Relaxed point defects in Cs3WSe3As (Pnma)

Each is one defect in a periodic cell, named by the atoms that it adds and removes. Nearby atoms may have rearranged, and its site needn't be the most stable one. Unless it was free, the lattice is the bulk crystal's, which may come from another functional.

One Se vacancy (As8Cs24Se23W8), relaxed in r2SCAN:
63
Lattice="10.368 0 10.2518 -20.7359 0 0 -10.368 -11.9633 -20.5036" pbc="T T T"
Se -19.018 -10.901 -15.871
W -17.863 -8.958 -15.183
Cs -15.03 -11.472 -13.254
Cs -4.663 -11.466 -13.265
As -7.416 -9.128 -12.958
As -17.708 -8.995 -12.908
As -22.878 -8.981 -12.696
As -12.526 -8.971 -12.734
Cs -20.223 -11.506 -12.409
Cs -9.935 -11.521 -12.295
W -12.674 -8.962 -10.457
W -23.02 -9.01 -10.421
Se -3.415 -10.985 -9.781
Se -13.828 -10.917 -9.796
Se -13.794 -6.982 -9.807
Se -24.177 -7.065 -9.729
Se -20.815 -9.002 -9.526
Se -10.478 -8.977 -9.55
Cs -6.713 -9.021 -9.383
Cs -17.043 -8.844 -9.343
Cs -21.249 -5.463 -8.16
Cs -10.86 -5.5 -8.133
Cs -5.705 -5.506 -7.265
Cs -16.007 -5.46 -7.248
Cs -11.894 -8.922 -6.056
Cs -1.615 -8.784 -6.076
Se -15.557 -9.092 -5.948
Se -5.299 -8.965 -5.838
Se -19.074 -6.918 -5.708
Se -8.629 -6.974 -5.552
W -17.623 -8.594 -4.915
Se -12.129 -4.987 -4.674
Se -1.804 -5.01 -4.687
Se -5.112 -2.988 -4.433
Se -15.411 -2.94 -4.429
Cs -19.214 -3.131 -4.199
Cs -8.817 -3.237 -4.128
Cs -4.706 -6.465 -2.987
Cs -15.071 -6.481 -2.947
Cs -9.884 -6.511 -2.083
Cs 0.499 -6.5 -2.139
Cs -14.045 -2.997 -0.932
Cs -3.663 -2.971 -0.944
Se -10.289 -2.995 -0.686
Se 0.087 -2.972 -0.678
Se -6.94 -4.952 -0.47
Se -17.298 -1.027 -0.453
Se -6.937 -1.032 -0.483
Se 3.417 -4.942 -0.438
W -8.079 -2.986 0.196
W 2.284 -2.976 0.224
Cs -10.901 -0.48 2.167
Cs -0.489 -0.452 2.161
As -8.213 -2.973 2.471
As 2.135 -2.964 2.505
As -13.421 -2.987 2.648
As -2.986 -2.951 2.66
Cs -16.045 -0.501 2.976
Cs -5.696 -0.479 2.99
W -2.839 -2.982 4.934
W 7.46 -3.02 4.926
Se -12.092 -1.098 5.619
Se -1.63 -1.06 5.617
